Relaxed surfaces of ZnHgGe2P4 (I-4)

Miller indices refer to the conventional cell with roughly a = 5.6 Å, c = 10.9 Å. A slab's termination, or an adsorbate's site, needn't be the most stable one. Unless it was free, the lattice is the bulk crystal's, which may come from another functional.

A (211) slab (10 Ge, 5 Hg, 20 P and 5 Zn atoms), relaxed in r2SCAN+rVV10 with the first 14 atoms held:
40
Lattice="6.6779 0 0 -0.2721 10.3151 0 0 0 25.8909" pbc="T T F"
P 2.147 2.263 10.921
Ge 3.067 8.065 11.312
P 0.841 8.69 11.549
Ge 2.045 4.377 11.918
P 6.531 5.084 12.335
Hg 1.022 0.689 12.524
P 5.338 1.472 12.868
Zn 6.406 7.316 13.13
P 4.191 8.14 13.345
Ge 5.384 3.627 13.736
P 3.158 4.252 13.973
Ge 4.089 10.254 14.342
P 2.17 0.645 14.759
Hg 3.067 6.566 14.948
Ge 4.439 3.816 7.267
P 2.09 3.719 7.378
P 0.728 0.156 7.835
P 6.373 6.867 8.14
Hg 2.706 9.834 8.317
Zn 1.616 5.696 8.586
Ge 0.995 2.299 8.849
P 5.411 2.792 9.143
Ge -0.168 8.761 9.404
Hg 5.536 5.265 9.935
P 4.358 9.531 10.024
P 3.072 5.903 10.459
Zn 4.36 1.497 10.735
P 0.728 7.404 15.137
Zn 2.114 2.859 15.616
P 6.577 3.708 15.802
Ge 0.768 9.421 16.22
P 5.195 10.252 16.441
Ge -0.108 5.904 16.636
Hg 4.91 2.402 17.114
P 4.439 6.568 17.183
Zn 3.769 8.744 17.466
Ge 2.875 5.166 17.939
P 2.698 2.949 18.011
P 1.624 8.727 18.339
P 1.113 6.545 18.591

A (103) slab (16 Ge, 8 Hg, 32 P and 8 Zn atoms), relaxed in r2SCAN+rVV10 with the first 22 atoms held:
64
Lattice="10.3187 0 0 2.9985 10.7132 0 0 0 26.2238" pbc="T T F"
P 6.262 2.65 11.228
P 7.761 8.007 11.228
Hg 7.806 0.703 11.601
Hg 9.305 6.06 11.601
P 10.121 1.599 11.989
P 11.62 6.955 11.989
Zn 2.646 5.036 12.357
Zn 4.146 10.392 12.357
P 3.382 0.427 12.635
P 4.881 5.783 12.635
Ge 6.306 4.011 13.112
Ge 7.806 9.368 13.112
P 8.46 4.753 13.574
P 9.959 10.11 13.574
Ge 9.967 2.987 13.867
Ge 11.466 8.343 13.867
P 1.764 3.909 14.249
P 3.263 9.266 14.249
Hg 3.308 1.962 14.622
Hg 4.807 7.319 14.622
P 5.623 2.858 15.01
P 7.122 8.214 15.01
P 7.124 2.42 7.362
Ge 4.848 2.395 7.652
P 7.913 7.183 7.817
P 12.061 6.749 8.046
P 10.585 1.523 8.062
Ge 8.41 0.834 8.401
Hg 3.333 4.741 8.4
Ge 9.845 6.117 8.497
P 6.206 6.033 8.716
P 4.288 0.471 8.901
Hg 4.844 10.51 8.89
Zn 8.429 9.091 9.244
Zn 6.993 3.883 9.325
P 10.732 9.731 9.566
P 9.275 4.346 9.74
Ge 12.32 8.024 10.034
Ge 10.846 2.702 10.086
P 2.668 3.501 10.545
P 4.151 8.792 10.515
Ge 5.711 7.023 10.805
Ge 4.147 1.71 10.892
Zn 7.003 0.927 15.396
Zn 8.416 6.292 15.406
P 9.249 1.666 15.664
P 10.647 7.032 15.67
Ge 1.654 5.173 16.22
Ge 3.377 10.569 16.221
P 3.803 6 16.533
P 2.572 0.554 16.611
Ge 5.457 4.428 16.848
Ge 7.062 9.446 16.973
P 7.367 5.694 17.426
Hg 11.153 8.773 17.408
P 9.202 10.462 17.374
Hg 9.09 3.254 17.774
Zn 2.644 2.495 17.906
Zn 4.35 7.804 17.916
P 11.375 4.201 18.225
Ge 6.62 1.845 18.263
P 2.944 9.63 18.283
P 6.645 7.57 18.439
P 4.789 3.136 18.661

A (121) slab (10 Ge, 5 Hg, 20 P and 5 Zn atoms), relaxed in r2SCAN+rVV10 with the first 14 atoms held:
40
Lattice="6.6779 0 0 0.2721 10.3151 0 0 0 25.9269" pbc="T T F"
Hg 1.294 9.626 10.979
P 2.215 3.735 11.156
Zn 6.678 3 11.585
P 1.204 7.298 11.918
Ge 5.656 6.688 12.191
P 6.553 0.856 12.594
Ge 4.361 0.061 12.797
P 5.701 4.547 13.095
Hg 3.339 3.749 13.403
P 4.531 8.173 13.58
Zn 2.317 7.438 14.009
P 3.248 1.421 14.342
Ge 1.022 0.811 14.615
P 2.192 5.294 15.018
P 3.255 9.774 7.302
Ge 6.502 1.43 7.613
P 2.317 1.556 7.656
P 1.612 6.132 8.142
Ge 1.585 8.462 8.107
P 6.582 9.713 8.842
Hg 6.082 5.172 8.858
Zn 4.444 8.946 9.244
P 5.635 2.812 9.459
Ge 3.359 2.241 9.695
P 4.5 6.758 10.151
Ge 2.332 5.925 10.363
P 3.35 0.194 10.78
Ge 6.689 4.491 15.161
P 1.307 8.99 15.556
Hg 5.508 8.424 15.884
P 6.442 2.27 15.973
Zn 4.2 1.566 16.541
P 5.495 5.878 16.598
Ge 3.333 5.145 17.112
Ge 2.849 8.768 17.278
Hg 1.46 2.574 17.647
P 4.662 9.895 17.833
Zn 0.49 6.361 17.981
P 3.656 3.186 18.296
P 2.583 6.866 18.598

A (100) slab (8 Ge, 4 Hg, 16 P and 4 Zn atoms), relaxed in r2SCAN+rVV10:
32
Lattice="5.5624 0 0 0 10.7933 0 0 0 25.1286" pbc="T T F"
P 4.853 7.101 7.142
P 0.896 8.689 7.091
Hg 2.124 3.58 8.428
Ge 2.78 7.941 8.415
Ge 0.285 5.43 8.564
Zn 0.282 10.273 8.701
P 1.357 1.305 9.729
P 3.905 9.541 9.693
P 4.283 4.133 9.763
P 1.622 6.68 9.967
Ge 5.518 2.641 11.082
Hg 5.496 8.158 11.108
Ge 2.705 0.045 11.183
Zn 2.912 5.3 11.3
P 4.185 1.307 12.432
P 1.288 4.053 12.466
P 4.158 6.704 12.697
P 1.493 9.45 12.662
Zn 5.431 10.697 13.828
Ge 0.077 5.441 13.946
Hg 2.847 2.761 14.02
Ge 2.825 8.037 14.046
P 1.159 1.283 15.162
P 4.438 4.144 15.436
P 1.424 6.702 15.4
P 4.061 9.53 15.366
Zn 2.499 4.876 16.427
Ge 2.496 0.033 16.564
Ge 0.001 2.545 16.714
Hg 0.657 8.976 16.701
P 3.491 1.704 17.987
P 1.885 3.292 18.037

A (103) slab (8 Ge, 4 Hg, 16 P and 4 Zn atoms), relaxed in r2SCAN+rVV10 with the first 12 atoms held:
32
Lattice="5.5624 0 0 -2.7812 9.9368 0 0 0 25.7468" pbc="T T F"
Ge 2.781 3.527 10.846
P 1.322 5.316 11.228
Hg 2.781 7.327 11.601
P 1.295 9.316 11.989
Zn 0 1.191 12.357
P 4.24 3.141 12.635
Ge 0 4.992 13.112
P -1.295 6.866 13.574
Ge 0 8.793 13.867
P 1.322 0.645 14.249
Hg 2.781 2.657 14.622
P 1.295 4.645 15.01
P 1.367 6.254 7.335
Ge 2.017 4.054 7.556
P 1.245 9.853 8.062
Ge 2.481 7.944 8.376
Hg -0.272 1.945 8.79
P 3.958 4.076 8.899
Zn 0.009 5.764 9.29
P -1.22 7.762 9.636
Ge 0.028 9.696 10.066
P 1.481 1.603 10.522
Zn 2.86 6.354 15.465
P 1.552 8.368 15.643
Ge 0.052 0.363 16.207
P 4.333 2.238 16.582
Ge -0.003 4.238 16.929
Hg -0.113 8.702 17.379
P 3.646 5.592 17.554
Zn 2.395 2.116 17.923
P 1.025 0.218 18.315
P 1.953 4.365 18.401

A (102) slab (12 Ge, 6 Hg, 24 P and 6 Zn atoms), relaxed in r2SCAN+rVV10 with the first 16 atoms held:
48
Lattice="5.5624 0 0 0 15.5003 0 0 0 24.0183" pbc="T T F"
P 4.24 13.475 10.943
P 4.076 9.659 11.043
P 4.268 1.811 11.138
Ge 0 3.758 11.05
P 4.104 5.587 11.077
Hg 0 7.633 11.05
Zn 0 11.508 11.05
Ge 0 15.383 11.05
P 1.459 3.729 12.88
Zn 2.781 1.762 12.987
Ge 2.781 5.637 12.987
Ge 2.781 9.512 12.987
P 1.322 11.341 13.013
Hg 2.781 13.387 12.987
P 1.295 15.413 12.98
P 1.486 7.565 13.075
P 4.197 1.995 6.707
P 3.764 13.69 6.949
P 4.133 5.759 7.09
P 4.053 9.464 7.136
Zn 5.113 0.001 7.549
Hg 5.202 11.76 7.507
Ge 5.159 3.772 7.6
Ge 5.236 7.636 7.804
Hg 2.908 1.822 8.97
P 1.552 7.685 9.042
Ge 2.82 13.512 9.031
P 1.305 3.841 9.129
Zn 2.772 5.681 9.096
Ge 2.794 9.675 9.084
P 1.33 15.343 9.114
P 1.482 11.572 9.179
P 4.161 1.624 14.901
P 4.097 5.681 14.917
P 4.217 9.497 14.869
Ge 5.548 15.222 14.92
Hg 0.049 3.662 15.005
Zn 0.037 7.582 14.994
Ge 0.059 11.388 15.017
P 4.267 13.306 15.021
Ge 2.455 1.673 16.374
Ge 2.342 5.554 16.417
Zn 2.403 13.288 16.405
Hg 2.297 9.347 16.555
P 1.244 15.321 16.885
P 1.101 11.485 17.05
P 1.083 7.22 17.145
P 1.508 3.562 17.213

A (116) slab (14 Ge, 7 Hg, 28 P and 7 Zn atoms), relaxed in r2SCAN+rVV10 with the first 24 atoms held:
56
Lattice="7.8665 0 0 0 12.9753 0 0 0 24.4639" pbc="T T F"
Zn 0 4.489 10.342
Ge 3.933 4.489 10.342
Hg 1.967 10.977 10.342
Ge 5.9 10.977 10.342
P 0.116 6.833 10.691
P 3.817 6.798 10.708
P 1.947 0.48 10.754
P 5.919 0.269 10.85
Ge 0 0.912 11.978
Zn 3.933 0.912 11.978
Ge 1.967 7.4 11.978
Hg 5.9 7.4 11.978
P 7.751 3.221 12.344
P 4.049 3.256 12.327
P 5.88 9.878 12.39
P 1.986 9.668 12.486
Hg 1.967 3.823 13.614
Ge 5.9 3.823 13.614
Zn 0 10.311 13.614
Ge 3.933 10.311 13.614
P 1.947 6.301 14.026
P 3.817 12.619 13.979
P 0.116 12.654 13.963
P 5.919 6.091 14.122
P 0.196 1.198 7.121
P 1.859 7.945 7.197
P 3.812 1.029 7.302
Ge 5.063 5.522 7.323
P 5.961 7.58 7.377
Ge 4.808 11.999 7.419
Hg 2.088 5.587 7.634
Zn 7.377 12.06 7.557
Ge 1.926 1.419 8.596
Hg 6.02 1.674 8.573
Ge 0.021 8.027 8.62
Zn 3.854 8.095 8.554
P 5.877 4.144 9.106
P 7.761 10.347 9.106
P 4.048 10.452 9.059
P 1.981 3.723 9.22
Ge 1.9 0.089 15.315
Hg 5.871 0.185 15.286
Ge 0.054 6.616 15.284
Zn 3.915 6.709 15.3
P 0.185 8.927 15.602
P 5.745 2.763 15.748
P 4.235 9.123 15.694
P 1.812 2.37 15.801
Ge 3.622 3.597 16.361
Ge 6.275 9.971 16.447
Zn 7.82 3.61 16.518
Hg 2.253 10.155 16.715
P 0.772 5.616 17.324
P 3.005 5.578 17.271
P 6.79 11.954 17.428
P 1.124 12.192 17.465

A (114) slab (10 Ge, 5 Hg, 20 P and 5 Zn atoms), relaxed in r2SCAN+rVV10 with the first 16 atoms held:
40
Lattice="7.8665 0 0 3.9332 9.5397 0 0 0 24.1718" pbc="T T F"
Ge 3.933 6.106 10.427
Zn 7.866 6.106 10.427
P 3.817 8.443 10.391
P 7.982 8.475 10.369
P 1.947 2.227 11.52
Hg 5.9 9.254 11.539
Ge 9.833 9.254 11.539
P 5.919 2.036 11.651
P 4.049 5.232 12.594
P 7.751 5.199 12.616
Zn 3.933 2.862 12.652
Ge 7.866 2.862 12.652
P 9.814 8.523 13.745
Ge 5.9 6.011 13.764
Hg 9.833 6.011 13.764
P 5.919 8.332 13.876
P 9.733 9.004 6.761
P 6 8.814 6.971
Ge 5.147 6.786 7.351
Hg 9.942 6.766 7.585
P 3.754 2.204 8.028
P 7.959 2.192 8.041
Zn 11.731 9.403 8.144
Ge 7.946 9.432 8.206
Hg 5.855 3.008 9.216
P 5.863 5.58 9.238
Ge 1.903 2.821 9.279
P 9.843 5.182 9.441
P 3.662 1.921 14.833
P 8.001 2.009 14.857
Ge 7.919 9.135 14.91
Zn 3.9 9.184 14.889
Hg 5.8 2.852 15.572
P 9.685 4.854 16.135
P 5.743 5.374 16.058
Ge 1.918 2.465 16.357
Ge 3.565 6.248 16.469
Zn 7.89 6.288 16.613
P 10.863 8.37 17.023
P 8.634 8.427 17.076

A (114) slab (10 Ge, 5 Hg, 20 P and 5 Zn atoms), relaxed in r2SCAN+rVV10 with the first 16 atoms held:
40
Lattice="7.8665 0 0 3.9332 9.5397 0 0 0 24.1718" pbc="T T F"
Ge 3.933 6.106 10.427
Zn 7.866 6.106 10.427
P 3.817 8.443 10.391
P 7.982 8.475 10.369
P 1.947 2.227 11.52
Hg 5.9 9.254 11.539
Ge 9.833 9.254 11.539
P 5.919 2.036 11.651
P 4.049 5.232 12.594
P 7.751 5.199 12.616
Zn 3.933 2.862 12.652
Ge 7.866 2.862 12.652
P 9.814 8.523 13.745
Ge 5.9 6.011 13.764
Hg 9.833 6.011 13.764
P 5.919 8.332 13.876
P 9.715 8.986 6.751
P 5.974 8.778 6.98
Ge 5.087 6.757 7.339
Hg 9.922 6.747 7.574
P 3.754 2.187 8.018
Zn 11.708 9.363 8.12
P 7.906 2.146 8.214
Ge 7.921 9.407 8.187
Hg 5.783 3.039 9.225
P 5.868 5.594 9.247
Ge 1.935 2.825 9.273
P 9.839 5.179 9.445
P 3.663 1.925 14.832
P 8.002 2.006 14.856
Ge 7.917 9.138 14.908
Zn 3.9 9.181 14.89
Hg 5.803 2.856 15.573
P 9.687 4.854 16.138
P 5.745 5.376 16.059
Ge 1.918 2.463 16.354
Ge 3.566 6.245 16.477
Zn 7.894 6.288 16.612
P 10.866 8.371 17.022
P 8.635 8.43 17.072

A (323) slab (16 Ge, 8 Hg, 32 P and 8 Zn atoms), relaxed in r2SCAN+rVV10 with the first 24 atoms held:
64
Lattice="10.3187 0 0 -4.1456 11.4127 0 0 0 25.1827" pbc="T T F"
Zn 1.499 3.256 10.669
P -1.478 6.687 10.785
Ge 8.158 4.478 11.023
P 5.262 7.912 11.324
Ge 4.498 5.7 11.378
P 1.683 9.283 11.571
Hg 0.838 6.923 11.732
P -1.94 10.333 11.831
Zn -2.822 8.145 12.087
P 8.665 0.163 12.203
Ge 3.836 9.368 12.441
P 5.086 1.388 12.742
Ge 0.176 10.59 12.796
P 1.507 2.76 12.989
Hg 0.662 0.4 13.15
P 8.202 3.809 13.249
Zn 7.32 1.622 13.505
P 4.343 5.053 13.621
Ge 3.66 2.844 13.859
Ge 0 4.067 14.214
P 0.764 6.278 14.159
P 7.504 7.65 14.407
Hg 6.659 5.289 14.568
P 3.881 8.699 14.667
P 4.042 4.83 7.115
P 7.573 6.948 7.083
P 0.813 6.568 7.306
Ge 3.974 2.505 7.425
Zn 6.118 5.443 8.046
Hg 6.25 8.775 8.02
Hg -0.02 4.438 8.104
P -0.356 9.712 8.343
Ge 2.88 6.308 8.509
P -3.876 11.209 8.512
P 6.911 0.633 8.643
Ge -1.016 7.487 8.553
P 4.057 8.311 9.309
Zn 1.761 10.097 9.374
P 2.93 1.896 9.45
Ge -1.802 11.048 9.576
Ge 8.856 0.67 9.853
P -0.734 2.974 9.914
Hg 5.412 1.844 10.236
P 6.022 4.389 10.168
P 2.402 5.406 10.554
Zn 3.003 6.504 14.99
P 0.015 9.904 15.079
Ge -0.75 7.686 15.363
Ge 6.071 8.982 15.626
Hg 2.395 10.44 15.62
P -3.711 11.256 15.655
Zn 2.687 0.101 15.862
P 7.339 1.307 15.885
P 3.69 2.177 16.098
P -0.07 3.494 16.484
Ge 9.414 1.293 16.985
Hg 2.391 4.135 16.991
P 6.507 4.373 17.055
Zn -1.632 5.077 17.168
Ge 5.705 2.155 17.395
Ge 5.276 6.188 17.433
P 3.057 6.458 17.43
P -1.49 7.366 17.605
P 6.672 8.025 17.748

A (233) slab (16 Ge, 8 Hg, 32 P and 8 Zn atoms), relaxed in r2SCAN+rVV10 with the first 24 atoms held:
64
Lattice="10.3187 0 0 4.1456 11.4127 0 0 0 25.1757" pbc="T T F"
P 13.612 9.509 10.523
Hg 10.804 6.124 10.615
P 9.944 8.476 10.811
Zn 7.144 4.901 10.969
P 6.35 7.137 11.016
Ge 3.484 3.679 11.324
P 2.816 5.896 11.526
Ge 10.143 2.457 11.678
P 9.29 4.62 11.941
Hg 6.483 1.234 12.033
P 5.623 3.587 12.229
Zn 2.822 0.012 12.387
P 2.029 2.247 12.434
Ge 13.627 10.202 12.742
P 8.813 1.006 12.944
Ge 9.967 8.98 13.096
P 9.114 11.143 13.359
Hg 6.306 7.758 13.45
P 5.447 10.11 13.647
Zn 2.646 6.535 13.805
P 12.171 8.771 13.852
Ge 9.305 5.313 14.159
P 8.637 7.529 14.362
Ge 5.645 4.09 14.514
P 10.955 4.955 6.765
P 10.754 8.637 7.524
P 8.691 7.848 7.65
Ge 11.974 6.73 7.869
P 3.955 7.101 7.911
Hg 4.84 4.803 8.186
Ge 4.358 0.73 8.365
Zn 1.364 3.456 8.371
Ge 9.359 5.678 8.355
P 7.369 4.375 8.589
Ge 7.925 2.213 8.878
P 3.523 2.901 9.104
P 10.145 1.963 9.37
P 6.504 0.613 9.508
Zn 11.422 9.774 9.542
Hg 4.983 11.051 9.612
Ge 7.87 8.558 9.828
P 7.353 10.825 10.042
Ge 4.153 7.354 10.235
P 4.789 6.26 14.795
Hg 1.769 2.611 14.947
P 11.461 5.16 15.02
P 7.896 3.755 15.242
Zn 8.66 1.432 15.324
P 4.317 2.539 15.615
Ge 5.018 0.251 15.656
Ge 5.418 10.676 15.95
P 10.707 1.318 16.491
Hg 11.946 9.32 16.454
P 7.073 0.293 16.647
Zn 8.284 8.272 16.656
P 7.58 10.51 16.892
Ge 11.622 6.365 16.986
Ge 4.833 7.1 17.023
Zn 3.727 3.971 17.232
Hg 7.511 5.148 17.18
P 4.083 9.255 17.223
P 10.332 7.903 17.882
P 3.183 5.882 18.27
P 6.822 7.136 18.252

A (215) slab (14 Ge, 7 Hg, 28 P and 7 Zn atoms), relaxed in r2SCAN+rVV10 with the first 21 atoms held:
56
Lattice="10.3187 0 0 -2.8224 9.9252 0 0 0 25.6459" pbc="T T F"
Ge 4.322 9.205 10.832
P 8.813 5.103 11.01
Hg 6.483 6.015 11.239
P 0.471 1.852 11.364
Zn 8.643 2.824 11.647
P -0.198 8.654 11.961
Ge -2.337 9.558 12.054
P 2.029 5.612 12.252
Ge -0.176 6.368 12.462
P 4.315 2.266 12.64
Hg 1.985 3.177 12.87
P 3.469 8.94 12.995
Zn 1.323 9.911 13.277
P 5.623 5.816 13.592
Ge 3.484 6.721 13.685
P 7.85 2.774 13.882
Ge 5.645 3.53 14.092
P 7.313 9.353 14.271
Hg 7.806 0.339 14.5
P -1.029 6.102 14.625
Zn 7.144 7.074 14.908
P 7.778 4.436 7.334
P 5.093 7.497 7.688
P -0.948 7.479 7.773
P -0.122 0.813 8.08
Hg 8.249 2.196 8.228
Ge 5.931 5.448 8.255
P 1.249 4.472 8.441
Zn 7.286 8.332 8.372
P 3.518 1.437 8.793
Ge -0.866 5.417 8.758
P 3.398 7.916 9.067
Ge 1.356 2.252 9.201
Hg 0.195 8.961 9.372
Zn 2.618 5.785 9.904
P 4.72 4.655 9.969
P 7.048 1.599 10.361
Ge 4.871 2.398 10.391
P 6.53 8.494 10.647
P 1.094 3.022 15.209
Ge -1.048 3.889 15.405
P 3.436 0.104 15.52
Ge 1.206 0.744 15.701
P 2.756 6.647 15.963
Hg 0.375 7.63 15.971
Zn 2.793 4.303 16.09
P 4.799 3.219 16.268
Ge 4.416 8.034 16.841
P 6.811 0.288 17.001
P 6.409 7.002 17.254
Ge 4.527 1.102 17.378
Hg 6.655 4.406 17.351
Zn 8.765 1.454 17.571
P 8.981 3.782 17.691
Ge -1.916 8.124 17.688
P 0.526 0.461 17.879

A (305) slab (16 Ge, 8 Hg, 32 P and 8 Zn atoms), relaxed in r2SCAN+rVV10 with the first 24 atoms held:
64
Lattice="5.5624 0 0 -2.7812 21.3423 0 0 0 25.1806" pbc="T T F"
Zn 2.781 5.906 10.726
P 1.295 4.064 10.887
Hg 2.781 2.047 11.078
P 1.322 0.012 11.29
Ge 0 19.53 11.43
P -1.295 17.599 11.694
P -1.322 13.761 11.848
Ge 0 15.671 11.781
Zn 0 11.812 12.133
P 4.076 9.97 12.294
Hg 0 7.953 12.484
P 4.104 5.918 12.696
Ge 0 4.094 12.836
P 4.268 2.163 13.1
Ge 0 0.235 13.188
P 1.459 19.667 13.254
Zn 2.781 17.718 13.539
P 1.295 15.876 13.7
Hg 2.781 13.859 13.891
P 1.322 11.824 14.103
Ge 2.781 10 14.243
P 1.486 8.069 14.507
Ge 2.781 6.141 14.594
P 1.459 4.231 14.661
P 1.625 3.855 7.313
P -1.359 17.436 7.273
P -1.423 21.243 7.323
Ge 2.431 1.87 7.915
P 3.77 13.652 7.865
Ge -0.415 19.311 8
Zn -0.459 15.523 8.29
P 4.032 9.456 8.419
Hg -0.385 11.75 8.588
P 4.077 5.763 8.658
Ge -0.001 3.962 8.931
P 4.37 1.932 9.074
Ge -0.346 7.652 9.195
Zn 2.774 21.289 9.306
Hg 2.897 17.435 9.509
P 1.304 19.46 9.518
Ge 2.804 13.641 9.939
P 1.327 15.474 9.867
Ge 2.781 9.824 10.335
P 1.475 11.725 10.271
P 1.525 7.865 10.475
Zn 2.846 2.338 15.007
P 1.313 0.464 15.115
Hg 0.052 19.806 15.358
P -1.413 17.772 15.459
Ge -0.027 15.888 15.642
Zn -0.304 7.891 15.943
Ge 0.055 12.086 16.047
P -1.329 13.983 15.955
P -1.229 10.095 16.061
Hg -0.447 4.222 16.341
Ge 5.133 0.48 16.625
P 3.785 6.328 16.674
Ge 2.464 17.977 16.94
P 3.872 2.197 17.196
Zn 2.348 14.175 17.328
Hg 2.677 10.902 17.59
P 1.203 16.201 17.611
P 1.502 19.916 17.593
P 0.963 12.432 18.17
